Relaxed structures from a DFT study of a Si dangling bond (backed by two Si and one O) near the interface of HfO2/SiO2 on Si(001)

They can include metastable forms and reference structures, such as a clean host or a free molecule. Learned potentials proposed many of the starting structures, and made any amorphous part.

A reaction's end (H5Hf33O131Si122, net moment 1 μB), relaxed in r2SCAN:
291
Lattice="10.8885 0 0 0 10.8885 0 1.0762 -0.3654 37.9438" pbc="T T T"
O 2.859 2.733 0.121
O 8.322 8.115 0.175
Si 9.465 9.271 0.244
Si 4.039 3.858 0.267
Si 1.597 1.737 0.4
Si 2.008 7.05 0.357
Si 4.107 9.389 0.394
Si 7.516 1.8 0.548
Si 7.204 6.974 0.477
Si 9.187 3.58 0.583
Si 0.247 8.15 1.521
Si 2.83 0.053 1.591
Si 5.679 2.783 1.632
Si 8.489 0.022 1.694
Si 3.034 5.466 1.699
Si 5.637 8.198 1.721
Si 0.106 2.768 1.834
Si 8.313 5.387 1.775
Si 4.276 1.38 2.953
Si 1.567 4.161 3.048
Si 9.789 6.797 2.975
Si 1.534 9.533 2.977
Si 7.038 9.576 3.024
Si 6.932 4.105 3.138
Si 4.347 6.806 3.107
Si 9.788 1.297 3.173
Si 8.407 8.169 4.346
Si 5.633 0.03 4.361
Si 2.933 2.741 4.353
Si 8.353 2.707 4.42
Si 0.219 5.492 4.417
Si 2.916 8.19 4.364
Si 5.649 5.468 4.513
Si 0.26 10.838 4.473
Si 4.29 9.543 5.739
Si 1.611 1.374 5.765
Si 6.984 1.364 5.762
Si 4.255 4.082 5.781
Si 9.739 4.093 5.751
Si 1.57 6.847 5.761
Si 7.061 6.838 5.782
Si 9.736 9.5 5.776
Si 2.954 0.017 7.134
Si 8.362 -0.002 7.097
Si 0.217 2.729 7.109
Si 5.639 2.729 7.12
Si 2.913 5.474 7.112
Si 8.398 5.45 7.136
Si 0.205 8.159 7.143
Si 5.666 8.194 7.115
Si 4.317 1.371 8.503
Si 9.719 1.363 8.456
Si 1.565 4.116 8.469
Si 7.006 4.084 8.472
Si 4.296 6.814 8.468
Si 9.74 6.808 8.518
Si 1.572 9.53 8.474
Si 7.028 9.546 8.491
Si 11.058 -0.023 9.807
Si 8.348 2.707 9.833
Si 2.958 2.779 9.809
Si 5.658 5.453 9.828
Si 2.95 8.184 9.835
Si 5.691 0.017 9.861
Si 11.096 5.442 9.859
Si 8.366 8.178 9.868
Si 1.563 1.377 11.05
Si 4.334 4.102 11.224
Si 9.685 4.085 11.176
Si 1.584 6.822 11.186
Si 6.974 6.821 11.216
Si 4.343 9.53 11.2
Si 7.028 1.355 11.272
Si 9.713 9.537 11.255
Si 2.966 0.098 12.397
Si 11.055 2.644 12.408
Si 2.977 5.502 12.532
Si 5.687 2.741 12.634
Si 8.342 5.471 12.552
Si 5.662 8.175 12.642
Si 11.119 8.174 12.568
Si 8.326 -0.046 12.684
Si 1.541 4.035 13.65
Si 1.669 9.618 13.743
Si 4.28 1.343 13.916
Si 9.78 1.326 13.916
Si 9.723 6.83 13.916
Si 7.038 4.122 14.004
Si 4.125 6.818 14.194
Si 6.99 9.484 14.155
Si 10.967 5.194 15.008
Si 2.616 2.538 15.056
Si 0.551 0.196 15.155
Si 8.754 2.99 15.177
Si 3.299 8.863 15.233
Si 5.116 10.46 15.242
Si 5.885 5.743 15.311
H 3.178 6.22 15.252
Si 8.243 7.857 15.46
O 1.562 1.403 15.593
O 9.887 4.103 15.651
O 7.085 6.755 15.76
O 1.117 5.882 16.069
O 3.037 3.337 16.406
O 8.186 2.231 16.51
H 5.408 0.012 16.637
O 11.181 10.277 16.57
O 5.189 5.358 16.732
O 2.513 8.744 16.703
H 0.801 6.384 16.825
O 8.897 8.107 16.961
Si 1.274 9.4 17.538
Si 7.867 2.705 18.022
Si 2.582 3.388 17.956
O 6.455 3.49 17.977
O 10.044 5.93 18.004
O 1.056 3.959 18.132
Si 5.321 4.625 18.148
Si 9.769 7.523 18.206
O 11.234 8.225 18.174
O 9.213 3.49 18.518
O 2.682 1.895 18.558
O 3.817 4.218 18.638
Si 10.495 4.498 18.673
O 1.907 10.274 18.739
O 7.515 1.447 18.945
O 5.949 5.568 19.309
Si 2.057 0.789 19.538
O 9.013 7.768 19.642
O 11.452 1.332 19.909
O 6.682 10.061 19.992
O 10.706 4.774 20.24
Si 7.552 0.534 20.262
O 9.145 0.249 20.483
Si 6.384 5.189 20.824
O 2.929 0.607 20.881
Si 10.4 1.051 21.078
O 7.826 4.532 21.105
Si 9.197 8.006 21.244
Hf 5.997 8.802 21.323
O 5.277 4.159 21.451
O 6.383 6.666 21.52
O 7.072 1.221 21.637
O 10.366 8.968 21.607
O 3.25 5.767 21.672
O 10.031 2.43 21.924
Hf 9.711 4.475 21.852
O 4.143 8.239 21.885
O 9.318 6.592 22.087
O 7.856 8.58 22.069
O 2.838 3.156 22.18
Si 3.881 4.374 22.203
O 1.546 7.705 22.162
O 11.072 0.298 22.349
Si 3.01 7.195 22.378
O 5.394 10.285 22.578
Hf 3.139 1.048 22.796
Hf 0.696 9.246 23.138
O 11.291 4.831 23.16
Hf 7.581 6.648 23.344
O 2.589 9.965 23.294
Hf 6.576 0.863 23.53
O 4.897 1.967 23.582
O 1.59 1.827 23.758
O 6.468 5.018 23.826
O 3.837 4.61 23.861
Hf 10.435 1.55 23.975
O 8.406 1.991 24.01
O 8.858 4.877 23.961
O 5.878 7.628 24.045
O 3.346 7.218 24.053
Hf 4.438 9.207 24.132
Hf 1.842 3.842 24.188
Hf 10.429 6.045 24.746
O 11.463 7.839 24.671
O 10.631 10.607 24.739
O 8.731 7.464 24.796
O 6.22 10.162 24.891
Hf 7.499 3.615 25.018
Hf 5.038 5.935 24.99
O 3.715 0.348 25.062
O 10.993 3.088 25.269
O 6.576 1.683 25.545
O 1.378 5.492 25.481
Hf 4.538 2.21 25.723
O 2.715 3.022 25.912
O 5.585 4.022 25.936
Hf 2.158 7.328 26.018
O 3.716 8.785 26.035
O 6.698 6.282 26.327
O 3.76 6.034 26.514
O 8.599 9.778 26.526
O 9.785 6.003 26.618
Hf 6.816 -0.234 26.756
O 1.45 0.784 26.85
Hf 8.295 7.597 26.79
Hf 10.518 10.426 26.795
O 7.993 3.766 26.909
O 1.28 9.129 26.873
Hf 3.017 10.485 26.909
O 9.918 1.459 27.032
Hf 0.936 2.723 27.166
O 4.688 0.902 27.355
O 6.489 8.827 27.556
Hf 6.506 4.925 27.895
O 9.971 7.955 28.023
O 1.948 6.916 28.077
O 7.262 1.142 28.191
O 10.384 3.921 28.207
O 2.234 3.802 28.325
Hf 8.872 2.501 28.379
O 4.9 3.68 28.458
Hf 3.378 5.479 28.498
O 8.018 6.182 28.553
Hf 9.95 5.861 28.756
O 5.222 6.398 28.851
O 2.768 9.732 28.87
O 10.616 10.343 28.876
Hf 0.832 8.52 28.98
Hf 5.593 1.888 29.204
O 0.92 1.875 29.346
O 7.295 3.477 29.404
Hf 5.76 8.339 29.388
O 5.406 10.496 29.661
O 3.722 1.516 29.896
O 11.066 6.942 30.113
Hf 2.351 2.978 30.203
O 9.274 1.889 30.273
O 2.903 5.12 30.384
O 7.376 8.212 30.365
Hf 3.603 10.373 30.523
Hf 10.894 0.498 30.586
O 9.531 4.675 30.738
O 4.399 8.48 30.888
O 0.915 9.369 30.886
O 5.845 2.509 31.235
Hf 7.922 3.251 31.394
O 1.938 0.866 31.602
O 1.047 3.695 31.652
Si 7.704 8.41 31.935
Si 10.569 4.512 31.957
O 3.494 3.385 32.071
O 7.063 4.935 32.069
Hf 11.158 7.874 32.137
O 9.165 7.848 32.197
O 9.874 0.098 32.274
O 2.388 7.218 32.255
O 7.455 9.957 32.307
Si 4.824 2.602 32.509
Hf 2.507 5.191 32.459
O 7.8 1.712 32.624
O 11.228 5.821 32.623
O 3.199 9.842 32.697
O 6.493 7.595 32.752
Si 8.4 0.251 32.917
O 4.252 1.118 32.877
O 4.716 5.949 32.941
Si 2.737 0.48 32.99
Hf 4.048 7.958 32.955
O 9.748 3.598 33.058
Si 6.366 5.943 33.087
O 5.436 3.318 33.841
O 11.188 8.727 33.925
O 1.914 0.782 34.31
O 2.428 5.203 34.42
O 8.253 0.069 34.54
O 7.177 5.839 34.499
Si 9.971 3.443 34.72
O 3.405 7.623 34.812
O 11.497 2.888 35.057
O 8.775 2.516 35.248
O 9.248 7.471 35.231
O 3.477 2.544 35.317
O 9.629 4.918 35.272
Si 1.945 1.963 35.434
Si 5.104 2.8 35.368
Si 2.431 6.459 35.436
Si 10.744 8.144 35.354
O 6.187 1.571 35.516
Si 8.476 6.064 35.463
Si 7.801 1.245 35.551
O 11.812 6.986 35.723
O 5.434 3.811 36.606
O 10.798 9.231 36.591
O 1.854 1.274 36.898
O 2.86 5.889 36.898
O 8.151 0.782 37.049
O 7.855 5.997 36.963
H 5.832 9.595 37.127
H 10.749 3.637 37.197
O 4.101 7.887 37.862

A reaction's end (H5Hf33O131Si122, net moment 1 μB), relaxed in r2SCAN:
291
Lattice="10.8885 0 0 0 10.8885 0 1.0762 -0.3654 37.9438" pbc="T T T"
O 2.86 2.741 0.119
O 8.324 8.123 0.174
Si 4.041 3.864 0.275
Si 9.469 9.278 0.252
Si 1.6 1.744 0.408
Si 2.012 7.06 0.369
Si 4.109 9.398 0.409
Si 7.209 6.982 0.485
Si 7.519 1.809 0.561
Si 9.189 3.591 0.595
Si 0.249 8.16 1.534
Si 2.834 0.064 1.606
Si 5.681 2.792 1.644
Si 8.493 0.031 1.706
Si 3.039 5.474 1.71
Si 5.641 8.207 1.733
Si 0.11 2.778 1.843
Si 8.317 5.398 1.788
Si 4.278 1.392 2.97
Si 9.791 6.809 2.992
Si 1.536 9.545 2.992
Si 7.041 9.586 3.04
Si 1.569 4.172 3.063
Si 4.351 6.817 3.121
Si 9.792 1.309 3.186
Si 6.934 4.117 3.151
Si 5.637 0.041 4.378
Si 8.357 2.721 4.434
Si 2.935 2.754 4.372
Si 0.224 5.505 4.434
Si 2.92 8.204 4.379
Si 8.411 8.182 4.365
Si 0.264 -0.036 4.489
Si 5.653 5.481 4.529
Si 1.613 1.389 5.787
Si 6.988 1.379 5.778
Si 4.258 4.096 5.8
Si 9.74 4.109 5.77
Si 1.577 6.861 5.779
Si 7.064 6.852 5.803
Si 9.741 9.515 5.794
Si 4.29 9.558 5.76
Si 8.368 0.015 7.112
Si 0.22 2.748 7.129
Si 5.644 2.745 7.136
Si 2.92 5.49 7.133
Si 5.667 8.208 7.136
Si 2.957 0.033 7.157
Si 8.399 5.466 7.16
Si 0.212 8.174 7.158
Si 4.322 1.394 8.522
Si 9.72 1.385 8.476
Si 1.569 4.135 8.49
Si 7.005 4.101 8.496
Si 4.302 6.827 8.497
Si 9.746 6.828 8.536
Si 1.574 9.543 8.497
Si 7.031 9.566 8.502
Si 11.058 -0.002 9.816
Si 2.966 2.804 9.826
Si 5.697 0.039 9.868
Si 8.348 2.728 9.852
Si 5.662 5.464 9.861
Si 11.101 5.463 9.875
Si 2.959 8.202 9.855
Si 8.371 8.2 9.872
Si 1.576 1.389 11.053
Si 9.689 4.109 11.191
Si 1.586 6.842 11.208
Si 6.998 6.84 11.227
Si 4.363 9.549 11.206
Si 7.026 1.377 11.289
Si 4.335 4.114 11.268
Si 9.695 9.575 11.259
Si 2.984 0.113 12.384
Si 11.057 2.651 12.381
Si 11.114 8.222 12.546
Si 2.98 5.532 12.572
Si 8.353 5.483 12.561
Si 5.678 8.199 12.626
Si 8.32 -0.019 12.702
Si 5.683 2.745 12.663
Si 1.556 4.018 13.638
Si 1.668 9.652 13.721
Si 4.271 1.331 13.94
Si 9.789 1.36 13.909
Si 9.709 6.909 13.91
Si 7.029 4.15 14.023
Si 4.249 6.931 14.032
Si 6.978 9.501 14.164
Si 10.907 5.193 14.854
Si 0.547 0.218 15.133
Si 2.611 2.527 15.051
Si 8.762 3.022 15.16
Si 3.248 8.767 15.174
Si 5.049 10.398 15.239
Si 5.846 5.776 15.292
Si 8.205 7.883 15.461
O 1.549 1.419 15.629
O 9.901 4.16 15.657
O 7.05 6.776 15.774
O 1.114 5.907 16.122
H 1.399 6.843 16.264
O 3.026 3.365 16.399
O 8.233 2.244 16.504
O 11.163 10.267 16.535
H 5.332 -0.064 16.642
O 2.309 8.476 16.599
O 5.12 5.393 16.712
H 1.238 5.339 16.938
O 8.868 8.124 16.965
Si 1.23 9.364 17.491
O 6.503 3.551 17.921
Si 7.891 2.723 18.004
Si 2.611 3.403 17.952
O 1.107 4.158 18.038
O 10.011 5.954 18.032
Si 5.341 4.655 18.118
Si 9.724 7.548 18.216
O 11.167 8.289 18.245
O 9.257 3.482 18.512
O 2.59 1.939 18.578
O 3.853 4.202 18.637
O 2.01 10.263 18.594
Si 10.482 4.541 18.687
O 7.504 1.488 18.946
O 5.953 5.591 19.291
Si 2.038 0.734 19.492
O 8.95 7.774 19.646
O 11.405 1.189 19.853
O 6.638 10.084 19.981
O 10.753 4.744 20.247
Si 7.51 0.553 20.253
O 9.09 0.226 20.498
O 2.904 0.567 20.84
Si 6.395 5.194 20.803
Si 10.373 1.005 21.06
O 7.838 4.525 21.058
Si 9.177 8.004 21.242
Hf 5.991 8.801 21.312
O 5.289 4.163 21.43
O 6.396 6.664 21.511
O 7.027 1.247 21.622
O 10.367 8.946 21.59
O 3.249 5.753 21.657
Hf 9.708 4.456 21.849
O 10.04 2.411 21.879
O 4.144 8.223 21.864
O 2.857 3.135 22.144
O 9.304 6.581 22.073
O 1.548 7.691 22.148
O 7.847 8.59 22.076
Si 3.89 4.361 22.183
O 11.05 0.275 22.34
Si 3.013 7.181 22.367
O 5.379 10.281 22.57
Hf 3.143 1.029 22.76
O 11.291 4.81 23.146
Hf 0.695 9.226 23.128
Hf 7.577 6.645 23.344
O 2.585 9.954 23.274
Hf 6.572 0.855 23.519
O 4.889 1.95 23.573
O 1.597 1.811 23.722
O 3.839 4.594 23.841
O 6.471 5.009 23.815
O 8.861 4.861 23.943
Hf 10.44 1.533 23.962
O 8.412 1.979 23.987
O 3.347 7.206 24.04
O 5.874 7.618 24.041
Hf 4.434 9.2 24.132
Hf 1.847 3.824 24.173
Hf 10.43 6.029 24.739
O 11.464 7.823 24.661
O 10.641 10.598 24.735
O 8.736 7.452 24.79
O 6.22 10.151 24.881
Hf 7.498 3.602 25.01
Hf 5.036 5.919 24.982
O 3.713 0.325 25.054
O 11.003 3.066 25.254
O 6.579 1.675 25.526
O 1.381 5.475 25.465
Hf 4.536 2.191 25.711
O 2.716 3.007 25.895
O 5.583 4.006 25.922
Hf 2.157 7.312 26.014
O 3.715 8.768 26.03
O 6.7 6.269 26.316
O 3.759 6.019 26.505
O 8.603 9.769 26.517
O 9.791 5.991 26.61
Hf 6.819 -0.245 26.749
O 1.456 0.773 26.848
Hf 8.299 7.586 26.788
Hf 10.521 10.417 26.794
O 7.995 3.756 26.898
O 1.281 9.117 26.867
Hf 3.018 10.47 26.908
O 9.923 1.45 27.029
Hf 0.94 2.712 27.163
O 4.692 0.889 27.343
O 6.493 8.819 27.551
Hf 6.51 4.916 27.891
O 9.973 7.945 28.017
O 1.948 6.902 28.069
O 7.263 1.136 28.178
O 10.388 3.912 28.197
O 2.242 3.789 28.317
Hf 8.876 2.493 28.377
O 4.906 3.673 28.452
Hf 3.383 5.468 28.497
O 8.023 6.175 28.544
Hf 9.955 5.852 28.755
O 5.227 6.392 28.842
O 2.772 9.721 28.867
O 10.619 10.333 28.872
Hf 0.835 8.51 28.979
Hf 5.597 1.88 29.202
O 0.922 1.868 29.341
O 7.301 3.472 29.398
Hf 5.763 8.333 29.387
O 5.41 10.492 29.656
O 3.725 1.51 29.887
O 11.071 6.934 30.108
Hf 2.353 2.971 30.202
O 9.277 1.88 30.267
O 2.903 5.111 30.378
O 7.379 8.209 30.363
Hf 3.607 10.368 30.522
Hf 10.898 0.49 30.586
O 9.539 4.669 30.732
O 4.404 8.477 30.884
O 0.917 9.362 30.883
O 5.848 2.506 31.231
Hf 7.927 3.248 31.395
O 1.942 0.861 31.598
O 1.052 3.689 31.652
Si 7.71 8.404 31.934
Si 10.574 4.507 31.955
O 3.5 3.381 32.066
O 7.069 4.93 32.069
Hf 11.164 7.87 32.144
O 9.172 7.841 32.19
O 9.879 0.096 32.274
O 2.395 7.212 32.252
O 7.463 9.951 32.309
Si 4.83 2.598 32.509
Hf 2.514 5.185 32.465
O 7.804 1.706 32.618
O 11.235 5.817 32.618
O 6.499 7.59 32.749
O 3.202 9.838 32.691
Si 8.405 0.248 32.922
O 4.257 1.112 32.868
O 4.721 5.945 32.94
Si 2.741 0.477 32.99
Hf 4.053 7.954 32.959
O 9.75 3.598 33.055
Si 6.372 5.938 33.09
O 5.44 3.313 33.84
O 11.189 8.727 33.925
O 1.92 0.782 34.308
O 2.435 5.206 34.421
O 8.257 0.071 34.543
O 7.182 5.837 34.501
Si 9.975 3.443 34.721
O 3.409 7.623 34.809
O 11.502 2.887 35.053
O 8.777 2.517 35.242
O 9.251 7.472 35.229
O 3.481 2.543 35.312
O 9.633 4.92 35.269
Si 1.95 1.961 35.437
Si 5.109 2.8 35.373
Si 2.436 6.461 35.443
Si 10.746 8.146 35.36
O 6.192 1.57 35.515
Si 8.48 6.065 35.47
Si 7.806 1.247 35.558
O 11.815 6.986 35.718
O 5.438 3.812 36.608
O 10.804 9.232 36.594
O 1.86 1.277 36.901
O 2.865 5.899 36.905
O 7.862 6.001 36.968
O 8.158 0.792 37.056
H 5.833 9.605 37.141
H 10.745 3.644 37.205
O 4.104 7.897 37.869

A reaction's end (H5Hf33O131Si122, net moment 1 μB), relaxed in r2SCAN:
291
Lattice="10.8885 0 0 0 10.8885 0 1.0762 -0.3654 37.9438" pbc="T T T"
O 2.892 2.664 0.11
O 8.359 8.049 0.174
Si 9.488 9.22 0.248
Si 4.058 3.803 0.267
Si 2.028 6.996 0.349
Si 1.618 1.682 0.388
Si 4.136 9.328 0.39
Si 7.535 1.748 0.539
Si 7.228 6.921 0.475
Si 9.21 3.522 0.579
Si 0.272 8.094 1.518
Si 2.853 -0.009 1.58
Si 5.702 2.725 1.629
Si 3.05 5.404 1.691
Si 5.664 8.14 1.72
Si 8.505 10.854 1.686
Si 0.13 2.707 1.827
Si 8.335 5.326 1.769
Si 4.303 1.311 2.945
Si 1.593 4.092 3.044
Si 9.818 6.729 2.967
Si 1.568 9.464 2.974
Si 7.068 9.511 3.022
Si 6.962 4.037 3.135
Si 4.378 6.733 3.093
Si 9.817 1.229 3.162
Si 2.96 2.667 4.346
Si 8.438 8.098 4.339
Si 5.662 -0.042 4.356
Si 8.385 2.634 4.412
Si 0.247 5.42 4.41
Si 2.953 8.111 4.353
Si 5.676 5.397 4.505
Si 0.288 10.767 4.463
Si 9.774 4.014 5.744
Si 4.328 9.457 5.728
Si 1.643 1.295 5.758
Si 7.021 1.286 5.754
Si 4.287 4.004 5.772
Si 1.612 6.763 5.75
Si 7.094 6.762 5.772
Si 9.771 9.424 5.767
Si 0.25 2.647 7.106
Si 5.673 2.649 7.103
Si 2.943 5.382 7.113
Si 8.43 5.371 7.123
Si 0.253 8.081 7.121
Si 5.705 8.112 7.115
Si 2.987 10.811 7.114
Si 8.397 10.806 7.093
Si 4.359 1.268 8.468
Si 9.759 1.276 8.456
Si 1.606 4.011 8.479
Si 7.041 4 8.457
Si 4.33 6.727 8.46
Si 9.799 6.722 8.483
Si 1.608 9.444 8.468
Si 7.076 9.459 8.493
Si 5.723 -0.065 9.847
Si 2.996 2.632 9.797
Si 8.38 2.621 9.82
Si 5.691 5.36 9.815
Si 11.131 5.358 9.845
Si 2.985 8.096 9.829
Si 8.455 8.091 9.842
Si 11.103 10.779 9.811
Si 1.617 1.245 11.092
Si 7.059 6.731 11.149
Si 4.376 3.956 11.182
Si 9.72 3.998 11.157
Si 1.611 6.734 11.18
Si 4.371 9.457 11.184
Si 7.066 1.265 11.26
Si 9.783 9.448 11.27
Si 11.095 2.562 12.389
Si 2.985 -0.06 12.488
Si 2.988 5.335 12.46
Si 8.363 5.369 12.533
Si 5.758 8.108 12.541
Si 5.723 2.634 12.636
Si 11.186 8.085 12.613
Si 8.369 10.761 12.675
Si 1.558 3.945 13.664
Si 4.406 6.657 13.734
Si 4.321 1.247 13.939
Si 9.83 1.248 13.894
Si 9.72 6.748 13.883
Si 1.759 9.426 13.921
Si 7.077 4.015 14.014
Si 7.012 9.403 14.124
Si 10.981 5.16 14.986
Si 2.642 2.448 15.051
Si 0.555 0.119 15.196
Si 8.818 2.907 15.19
Si 5.869 5.658 15.244
Si 5.189 10.404 15.292
Si 8.231 7.772 15.43
O 1.6 1.314 15.603
O 9.938 4.042 15.654
O 7.038 6.698 15.71
Si 3.307 8.908 15.66
H 3.815 7.54 15.92
O 0.967 6.083 16.027
O 3.025 3.305 16.386
O 8.264 2.161 16.538
H 5.639 0.043 16.613
O 5.078 5.372 16.649
H 1.469 5.639 16.717
O 11.014 10.368 16.652
O 8.856 8.037 16.934
O 2.486 9.23 17.053
Si 1.066 9.581 17.736
O 6.567 3.64 17.807
Si 2.609 3.367 17.945
Si 7.902 2.744 18.005
O 1.12 4.067 18.086
Si 5.343 4.662 18.072
O 9.997 5.912 18.06
Si 9.727 7.502 18.203
O 11.138 8.284 18.24
O 9.28 3.453 18.526
O 2.626 1.88 18.552
O 3.878 4.16 18.602
Si 10.523 4.508 18.69
O 7.377 1.596 18.994
O 1.456 10.433 19.043
O 5.924 5.605 19.257
O 8.936 7.78 19.631
Si 1.949 0.943 19.67
O 6.696 10.144 19.997
O 0.581 1.716 20.101
Si 7.542 0.631 20.268
O 10.75 4.75 20.259
O 9.164 0.43 20.378
Si 6.357 5.263 20.785
O 2.914 0.706 20.932
Si 10.345 1.22 21.125
O 7.808 4.621 21.067
Si 9.158 8.065 21.218
Hf 5.976 8.884 21.314
O 5.253 4.241 21.435
O 6.348 6.742 21.479
O 10.32 9.042 21.566
O 7.109 1.252 21.687
O 3.222 5.839 21.659
Hf 9.689 4.566 21.851
O 4.118 8.315 21.89
O 9.919 2.53 22.037
O 9.298 6.665 22.087
O 1.516 7.786 22.135
O 7.824 8.64 22.067
O 2.824 3.229 22.204
Si 3.863 4.453 22.203
O 10.967 0.376 22.361
Si 2.976 7.268 22.364
O 5.362 10.357 22.581
Hf 3.122 1.125 22.851
Hf 11.535 9.317 23.112
O 11.272 4.916 23.159
Hf 7.547 6.712 23.328
O 2.539 10.035 23.299
Hf 6.548 0.913 23.567
O 4.89 2.048 23.614
O 1.539 1.894 23.752
O 6.44 5.084 23.811
O 3.808 4.698 23.857
Hf 10.386 1.61 24.022
O 8.828 4.931 23.954
O 3.306 7.288 24.041
O 5.847 7.686 24.033
O 8.36 2.03 24.073
Hf 4.399 9.262 24.114
Hf 1.815 3.909 24.182
O 11.429 7.896 24.646
Hf 10.397 6.103 24.742
O 10.604 10.645 24.743
O 8.692 7.51 24.794
O 6.186 10.203 24.898
Hf 7.466 3.676 25.016
Hf 5.015 5.998 24.984
O 3.684 0.417 25.057
O 10.965 3.167 25.277
O 1.349 5.555 25.482
O 6.537 1.723 25.588
Hf 4.519 2.264 25.764
O 2.688 3.079 25.901
O 5.559 4.082 25.921
Hf 2.126 7.386 25.998
O 3.689 8.841 26.022
O 6.676 6.318 26.326
O 3.732 6.093 26.504
O 8.566 9.816 26.531
O 9.756 6.047 26.617
Hf 6.776 -0.205 26.768
O 1.423 0.829 26.838
Hf 8.264 7.635 26.792
Hf 10.486 10.463 26.79
O 7.968 3.804 26.907
O 1.247 9.168 26.868
Hf 2.985 10.527 26.907
O 9.893 1.502 27.007
Hf 0.913 2.769 27.158
O 4.663 0.91 27.365
O 6.464 8.845 27.556
Hf 6.479 4.952 27.89
O 9.937 7.992 28.032
O 1.922 6.961 28.07
O 7.249 1.161 28.202
O 10.36 3.955 28.205
O 2.216 3.841 28.316
Hf 8.849 2.532 28.371
O 4.885 3.67 28.416
Hf 3.338 5.527 28.48
O 7.987 6.211 28.554
Hf 9.919 5.894 28.754
O 5.194 6.411 28.844
O 2.739 9.767 28.863
O 10.594 10.382 28.871
Hf 11.691 8.552 28.976
Hf 5.581 1.907 29.207
O 0.909 1.909 29.338
O 7.275 3.504 29.401
Hf 5.744 8.35 29.388
O 5.391 10.505 29.658
O 3.71 1.534 29.896
O 11.047 6.966 30.108
Hf 2.346 3.004 30.189
O 9.261 1.918 30.264
O 2.903 5.141 30.372
O 7.358 8.215 30.367
Hf 3.588 10.388 30.516
Hf 10.883 0.529 30.579
O 9.514 4.696 30.742
O 4.377 8.49 30.879
O 0.893 9.391 30.882
O 5.833 2.528 31.233
Hf 7.911 3.27 31.39
O 1.925 0.88 31.596
O 1.04 3.718 31.636
Si 7.69 8.425 31.933
Si 10.559 4.526 31.953
O 3.485 3.402 32.064
O 7.054 4.953 32.067
Hf 11.144 7.891 32.133
O 9.152 7.869 32.199
O 9.862 0.117 32.261
O 2.374 7.234 32.252
O 7.439 9.977 32.287
Hf 2.496 5.207 32.446
Si 4.812 2.617 32.506
O 7.789 1.728 32.619
O 11.216 5.837 32.618
O 3.19 9.854 32.689
O 6.483 7.614 32.759
Si 8.387 0.266 32.902
O 4.24 1.131 32.868
O 4.708 5.964 32.934
Si 2.726 0.491 32.981
Hf 4.035 7.97 32.954
O 9.752 3.599 33.053
Si 6.357 5.959 33.087
O 5.428 3.321 33.841
O 11.183 8.726 33.929
O 1.906 0.781 34.303
O 2.426 5.196 34.404
O 8.25 0.065 34.522
O 7.17 5.845 34.497
Si 9.973 3.436 34.715
O 3.398 7.618 34.81
O 11.499 2.883 35.059
O 8.78 2.505 35.245
O 9.245 7.462 35.233
O 3.477 2.536 35.317
O 9.627 4.91 35.266
Si 1.946 1.954 35.433
Si 5.105 2.789 35.364
Si 2.43 6.444 35.429
Si 10.744 8.129 35.354
Si 7.803 1.234 35.542
O 6.19 1.56 35.504
Si 8.473 6.054 35.459
O 11.81 6.967 35.717
O 5.442 3.786 36.611
O 10.807 9.205 36.599
O 1.864 1.248 36.889
O 2.861 5.856 36.883
O 8.157 0.753 37.034
O 7.858 5.967 36.959
H 5.864 9.532 37.123
H 10.769 3.584 37.194
O 4.136 7.822 37.859
